Relaxed structures from a DFT study of NbI2 adsorbed on Si-terminated NbSi2(10-12)

They can include metastable forms and reference structures, such as a clean host or a free molecule. Learned potentials proposed many of the starting structures, and made any amorphous part.

A slab (I2Nb28Si60), relaxed in rev-vdW-DF2 with the first 45 atoms held:
90
Lattice="14.3393 0 0 -4.658 10.7008 0 0 0 25" pbc="T T F"
Si 10.837 1.617 6
Si 6.56 2.243 6.037
Si -0.275 5.184 6
Si 9.787 5.81 6.037
Si 2.952 8.751 6
Si -1.325 9.377 6.037
Si 13.782 0.504 6.487
Si 2.67 4.071 6.487
Si 5.897 7.638 6.487
Nb 8.364 0.541 6.881
Si 4.105 1.081 6.863
Nb 11.592 4.108 6.881
Si 7.332 4.648 6.863
Nb 0.479 7.674 6.881
Si 10.559 8.215 6.863
Nb 0.284 2.986 7.313
Nb 3.511 6.553 7.313
Nb 6.738 10.12 7.313
Nb 1.702 0.082 7.744
Nb 4.929 3.648 7.744
Nb 8.156 7.215 7.744
Si 9.119 3.031 7.763
Si -1.993 6.598 7.763
Si 1.234 10.165 7.763
Si 12.238 1.901 8.138
Si 1.126 5.468 8.138
Si 4.353 9.035 8.138
Si 6.803 2.023 8.588
Si 2.526 2.649 8.626
Si 10.03 5.59 8.588
Si 5.753 6.216 8.626
Si -1.082 9.157 8.588
Si 8.981 9.783 8.626
Si 9.748 0.911 9.076
Si -1.364 4.478 9.076
Si 1.863 8.045 9.076
Nb 4.331 0.947 9.47
Si 0.071 1.487 9.451
Nb 7.558 4.514 9.47
Si 3.298 5.054 9.451
Nb 10.785 8.081 9.47
Si 6.525 8.621 9.451
Nb 10.589 3.393 9.901
Nb -0.523 6.96 9.901
Nb 2.704 10.526 9.901
Nb 11.991 0.502 10.302
Si 5.093 3.449 10.338
Nb 0.903 4.054 10.341
Si 8.31 6.999 10.323
Nb 4.121 7.634 10.297
Si -2.813 10.557 10.293
Si 8.23 2.283 10.743
Si 11.455 5.866 10.699
Si 0.361 9.407 10.705
Si 2.805 2.451 11.13
Si 4.929 10.155 11.111
Si 12.839 3.033 11.152
Si 5.939 6.035 11.231
Si 1.758 6.587 11.169
Si 9.166 9.581 11.261
Si 5.747 1.348 11.59
Si 8.988 4.878 11.644
Si -2.179 8.441 11.694
Nb 6.751 8.541 12.041
Nb 0.366 1.383 12.075
Nb 3.572 4.898 12.143
Si 10.441 1.927 12.249
Si -0.725 5.482 12.165
Si 2.555 9.074 12.233
Nb 3.339 0.159 12.352
Nb 6.624 3.818 12.397
Nb 9.832 7.345 12.387
Nb 0.071 7.96 12.83
Si 12.35 0.372 12.932
Nb 11.191 4.466 12.859
Si 4.33 7.54 12.918
Nb 7.923 0.943 12.986
Si 1.07 3.949 13.037
Si 7.541 6.277 13.085
Si -3.674 9.727 13.214
Si 5.309 10.182 13.5
Si 2.709 2.32 13.57
Si 13.068 2.912 13.588
Si 8.938 3.401 13.628
Si 1.872 6.345 13.604
Si -2.18 6.868 13.636
Si 0.854 10.197 13.696
Nb 5.243 1.962 14.007
I 5.047 4.695 14.745
I 7.338 1.425 15.879

A slab (I2Nb28Si60), relaxed in rev-vdW-DF2 with the first 45 atoms held:
90
Lattice="14.3393 0 0 -4.658 10.7008 0 0 0 25" pbc="T T F"
Si 10.837 1.617 6
Si 6.56 2.243 6.037
Si -0.275 5.184 6
Si 9.787 5.81 6.037
Si 2.952 8.751 6
Si -1.325 9.377 6.037
Si 13.782 0.504 6.487
Si 2.67 4.071 6.487
Si 5.897 7.638 6.487
Nb 8.364 0.541 6.881
Si 4.105 1.081 6.863
Nb 11.592 4.108 6.881
Si 7.332 4.648 6.863
Nb 0.479 7.674 6.881
Si 10.559 8.215 6.863
Nb 0.284 2.986 7.313
Nb 3.511 6.553 7.313
Nb 6.738 10.12 7.313
Nb 1.702 0.082 7.744
Nb 4.929 3.648 7.744
Nb 8.156 7.215 7.744
Si 9.119 3.031 7.763
Si -1.993 6.598 7.763
Si 1.234 10.165 7.763
Si 12.238 1.901 8.138
Si 1.126 5.468 8.138
Si 4.353 9.035 8.138
Si 6.803 2.023 8.588
Si 2.526 2.649 8.626
Si 10.03 5.59 8.588
Si 5.753 6.216 8.626
Si -1.082 9.157 8.588
Si 8.981 9.783 8.626
Si 9.748 0.911 9.076
Si -1.364 4.478 9.076
Si 1.863 8.045 9.076
Nb 4.331 0.947 9.47
Si 0.071 1.487 9.451
Nb 7.558 4.514 9.47
Si 3.298 5.054 9.451
Nb 10.785 8.081 9.47
Si 6.525 8.621 9.451
Nb 10.589 3.393 9.901
Nb -0.523 6.96 9.901
Nb 2.704 10.526 9.901
Si 5.076 3.414 10.315
Nb 0.893 4.041 10.326
Si 8.297 6.984 10.322
Nb 4.113 7.625 10.314
Si -2.791 10.572 10.32
Nb 12.018 0.527 10.429
Si 8.179 2.306 10.706
Si 11.436 5.866 10.734
Si 0.327 9.45 10.72
Si 1.73 6.602 11.13
Si 9.272 9.539 11.12
Si 2.739 2.427 11.244
Si 12.868 3.129 11.172
Si 5.951 5.988 11.236
Si 4.967 10.218 11.214
Si 5.681 1.326 11.727
Si 8.947 4.896 11.723
Si -2.156 8.453 11.668
Nb 0.346 1.369 12.018
Nb 3.545 4.934 12.019
Si 10.298 1.897 12.122
Si -0.711 5.431 12.051
Nb 6.738 8.482 12.058
Si 2.563 9.049 12.206
Nb 3.342 0.199 12.418
Nb 6.569 3.77 12.4
Nb 9.787 7.359 12.428
Nb 7.928 0.88 12.88
Nb 11.211 4.453 12.94
Si 4.329 7.391 12.945
Nb 0.079 7.994 12.85
Si 1.104 3.922 13.036
Si 12.409 1.973 13.229
Si 4.15 2.64 13.225
Si 7.407 6.178 13.211
Si 8.179 10.353 13.17
Si -3.688 9.784 13.26
Si 1.948 6.328 13.538
Si 8.856 3.285 13.584
Si -2.331 6.945 13.65
Si 4.864 9.72 13.605
Si 1.001 10.42 13.614
Nb -0.336 5.663 14.588
I 12.047 3.902 15.687
I 0.968 5.998 16.953

A slab (I2Nb28Si60), relaxed in rev-vdW-DF2 with the first 45 atoms held:
90
Lattice="14.3393 0 0 -4.658 10.7008 0 0 0 25" pbc="T T F"
Si 10.837 1.617 6
Si 6.56 2.243 6.037
Si -0.275 5.184 6
Si 9.787 5.81 6.037
Si 2.952 8.751 6
Si -1.325 9.377 6.037
Si 13.782 0.504 6.487
Si 2.67 4.071 6.487
Si 5.897 7.638 6.487
Nb 8.364 0.541 6.881
Si 4.105 1.081 6.863
Nb 11.592 4.108 6.881
Si 7.332 4.648 6.863
Nb 0.479 7.674 6.881
Si 10.559 8.215 6.863
Nb 0.284 2.986 7.313
Nb 3.511 6.553 7.313
Nb 6.738 10.12 7.313
Nb 1.702 0.082 7.744
Nb 4.929 3.648 7.744
Nb 8.156 7.215 7.744
Si 9.119 3.031 7.763
Si -1.993 6.598 7.763
Si 1.234 10.165 7.763
Si 12.238 1.901 8.138
Si 1.126 5.468 8.138
Si 4.353 9.035 8.138
Si 6.803 2.023 8.588
Si 2.526 2.649 8.626
Si 10.03 5.59 8.588
Si 5.753 6.216 8.626
Si -1.082 9.157 8.588
Si 8.981 9.783 8.626
Si 9.748 0.911 9.076
Si -1.364 4.478 9.076
Si 1.863 8.045 9.076
Nb 4.331 0.947 9.47
Si 0.071 1.487 9.451
Nb 7.558 4.514 9.47
Si 3.298 5.054 9.451
Nb 10.785 8.081 9.47
Si 6.525 8.621 9.451
Nb 10.589 3.393 9.901
Nb -0.523 6.96 9.901
Nb 2.704 10.526 9.901
Nb 12.009 0.51 10.329
Si 5.086 3.417 10.316
Nb 0.897 4.043 10.306
Si 8.303 6.992 10.315
Nb 4.117 7.629 10.32
Si -2.79 10.559 10.313
Si 8.221 2.303 10.72
Si 11.432 5.867 10.725
Si 0.344 9.438 10.731
Si 2.747 2.418 11.22
Si 12.83 3.047 11.152
Si 1.728 6.621 11.158
Si 4.955 10.204 11.184
Si 5.956 6.003 11.252
Si 9.176 9.571 11.265
Si 5.696 1.319 11.721
Si 8.944 4.902 11.708
Si -2.151 8.462 11.675
Nb 0.342 1.385 12.026
Nb 3.532 4.942 12.034
Si -0.717 5.432 12.001
Nb 6.763 8.515 12.052
Si 2.565 9.042 12.214
Si 10.479 1.887 12.263
Nb 3.353 0.199 12.411
Nb 6.581 3.773 12.401
Nb 9.81 7.348 12.41
Nb 7.946 0.875 12.873
Nb 0.073 7.971 12.88
Si 12.279 0.301 12.965
Si 1.154 3.916 12.97
Nb 11.218 4.492 12.967
Si 4.372 7.401 12.95
Si 4.161 2.645 13.207
Si 7.424 6.199 13.218
Si -3.655 9.765 13.201
Si -1.158 2.823 13.545
Si 8.875 3.261 13.54
Si 1.877 6.291 13.589
Si 4.967 9.797 13.596
Si 1.018 10.412 13.619
Si -2.304 6.964 13.651
Nb -0.547 5.285 14.558
I 11.345 4.524 15.924
I 0.966 5.021 16.823

A slab (I2Nb28Si60), relaxed in rev-vdW-DF2 with the first 45 atoms held:
90
Lattice="14.3393 0 0 -4.658 10.7008 0 0 0 25" pbc="T T F"
Si 10.837 1.617 6
Si 6.56 2.243 6.037
Si -0.275 5.184 6
Si 9.787 5.81 6.037
Si 2.952 8.751 6
Si -1.325 9.377 6.037
Si 13.782 0.504 6.487
Si 2.67 4.071 6.487
Si 5.897 7.638 6.487
Nb 8.364 0.541 6.881
Si 4.105 1.081 6.863
Nb 11.592 4.108 6.881
Si 7.332 4.648 6.863
Nb 0.479 7.674 6.881
Si 10.559 8.215 6.863
Nb 0.284 2.986 7.313
Nb 3.511 6.553 7.313
Nb 6.738 10.12 7.313
Nb 1.702 0.082 7.744
Nb 4.929 3.648 7.744
Nb 8.156 7.215 7.744
Si 9.119 3.031 7.763
Si -1.993 6.598 7.763
Si 1.234 10.165 7.763
Si 12.238 1.901 8.138
Si 1.126 5.468 8.138
Si 4.353 9.035 8.138
Si 6.803 2.023 8.588
Si 2.526 2.649 8.626
Si 10.03 5.59 8.588
Si 5.753 6.216 8.626
Si -1.082 9.157 8.588
Si 8.981 9.783 8.626
Si 9.748 0.911 9.076
Si -1.364 4.478 9.076
Si 1.863 8.045 9.076
Nb 4.331 0.947 9.47
Si 0.071 1.487 9.451
Nb 7.558 4.514 9.47
Si 3.298 5.054 9.451
Nb 10.785 8.081 9.47
Si 6.525 8.621 9.451
Nb 10.589 3.393 9.901
Nb -0.523 6.96 9.901
Nb 2.704 10.526 9.901
Nb 12.01 0.476 10.306
Si 5.076 3.425 10.315
Nb 0.889 4.062 10.32
Si 8.322 6.992 10.313
Nb 4.124 7.644 10.329
Si -2.799 10.551 10.316
Si 8.205 2.3 10.725
Si 11.456 5.871 10.731
Si 0.336 9.437 10.72
Si 12.84 3.054 11.158
Si 1.728 6.638 11.184
Si 9.201 9.552 11.22
Si 4.945 10.18 11.152
Si 2.73 2.436 11.252
Si 5.949 6.005 11.266
Si 5.716 1.335 11.707
Si 8.961 4.895 11.675
Si -2.189 8.452 11.721
Nb 0.306 1.376 12.034
Si 10.395 1.864 12.001
Nb 6.797 8.519 12.026
Nb 3.537 4.949 12.052
Si -0.662 5.475 12.214
Si 2.594 9.021 12.263
Nb 3.354 0.207 12.4
Nb 6.582 3.781 12.41
Nb 9.808 7.333 12.412
Nb 11.185 4.405 12.88
Nb 0.062 8.008 12.873
Si 12.268 0.348 12.97
Nb 7.99 0.925 12.966
Si 1.146 3.835 12.95
Si 4.395 7.436 12.965
Si 4.197 2.632 13.218
Si 7.457 6.199 13.201
Si -3.724 9.779 13.206
Si 5.295 9.958 13.545
Si 0.989 10.395 13.54
Si 12.989 2.723 13.589
Si 1.739 6.229 13.596
Si -2.209 6.845 13.619
Si 8.808 3.399 13.652
Nb 10.563 1.717 14.557
I 8.115 0.957 15.922
I 12.074 1.438 16.822

A slab (I2Nb28Si60), relaxed in rev-vdW-DF2 with the first 45 atoms held:
90
Lattice="14.3393 0 0 -4.658 10.7008 0 0 0 25" pbc="T T F"
Si 10.837 1.617 6
Si 6.56 2.243 6.037
Si -0.275 5.184 6
Si 9.787 5.81 6.037
Si 2.952 8.751 6
Si -1.325 9.377 6.037
Si 13.782 0.504 6.487
Si 2.67 4.071 6.487
Si 5.897 7.638 6.487
Nb 8.364 0.541 6.881
Si 4.105 1.081 6.863
Nb 11.592 4.108 6.881
Si 7.332 4.648 6.863
Nb 0.479 7.674 6.881
Si 10.559 8.215 6.863
Nb 0.284 2.986 7.313
Nb 3.511 6.553 7.313
Nb 6.738 10.12 7.313
Nb 1.702 0.082 7.744
Nb 4.929 3.648 7.744
Nb 8.156 7.215 7.744
Si 9.119 3.031 7.763
Si -1.993 6.598 7.763
Si 1.234 10.165 7.763
Si 12.238 1.901 8.138
Si 1.126 5.468 8.138
Si 4.353 9.035 8.138
Si 6.803 2.023 8.588
Si 2.526 2.649 8.626
Si 10.03 5.59 8.588
Si 5.753 6.216 8.626
Si -1.082 9.157 8.588
Si 8.981 9.783 8.626
Si 9.748 0.911 9.076
Si -1.364 4.478 9.076
Si 1.863 8.045 9.076
Nb 4.331 0.947 9.47
Si 0.071 1.487 9.451
Nb 7.558 4.514 9.47
Si 3.298 5.054 9.451
Nb 10.785 8.081 9.47
Si 6.525 8.621 9.451
Nb 10.589 3.393 9.901
Nb -0.523 6.96 9.901
Nb 2.704 10.526 9.901
Si 5.078 3.421 10.311
Nb 0.893 4.043 10.328
Si 8.296 6.983 10.318
Nb 4.112 7.627 10.317
Si -2.791 10.576 10.32
Nb 12.018 0.53 10.439
Si 8.182 2.305 10.701
Si 11.437 5.864 10.748
Si 0.338 9.444 10.732
Si 1.731 6.622 11.136
Si 9.282 9.552 11.108
Si 2.742 2.43 11.242
Si 12.869 3.122 11.171
Si 5.954 5.993 11.235
Si 4.965 10.216 11.212
Si 5.699 1.343 11.688
Si 8.958 4.899 11.728
Si -2.136 8.457 11.664
Nb 0.351 1.372 12.015
Nb 3.547 4.93 12.011
Si 10.296 1.902 12.11
Si -0.702 5.427 12.055
Nb 6.737 8.482 12.06
Si 2.553 9.062 12.228
Nb 3.35 0.212 12.416
Nb 6.576 3.775 12.394
Nb 9.771 7.377 12.425
Nb 7.932 0.891 12.889
Nb 11.223 4.434 12.948
Si 4.308 7.409 12.947
Nb 0.092 8.017 12.915
Si 1.115 3.884 13.046
Si 12.409 1.953 13.225
Si 4.173 2.642 13.214
Si 7.407 6.177 13.214
Si 8.212 10.324 13.173
Si -3.662 9.789 13.273
Si 1.944 6.231 13.522
Si 8.857 3.283 13.589
Si -2.384 6.931 13.61
Si 4.885 9.739 13.606
Si 0.991 10.512 13.609
Nb -0.397 5.715 14.573
I 12.035 4.072 15.793
I 0.221 8.03 16.023
